Relaxed crystal structures

Nb4FeSi (P4/mcc), relaxed in PBE:
{"group": "P4/mcc", "cell": {"a": 6.172, "c": 5.094}, "sites": [["Nb", "8m", 0.1527, 0.3316, 0], ["Fe", "2a", 0, 0, 0.25], ["Si", "2c", 0.5, 0.5, 0.25]]}
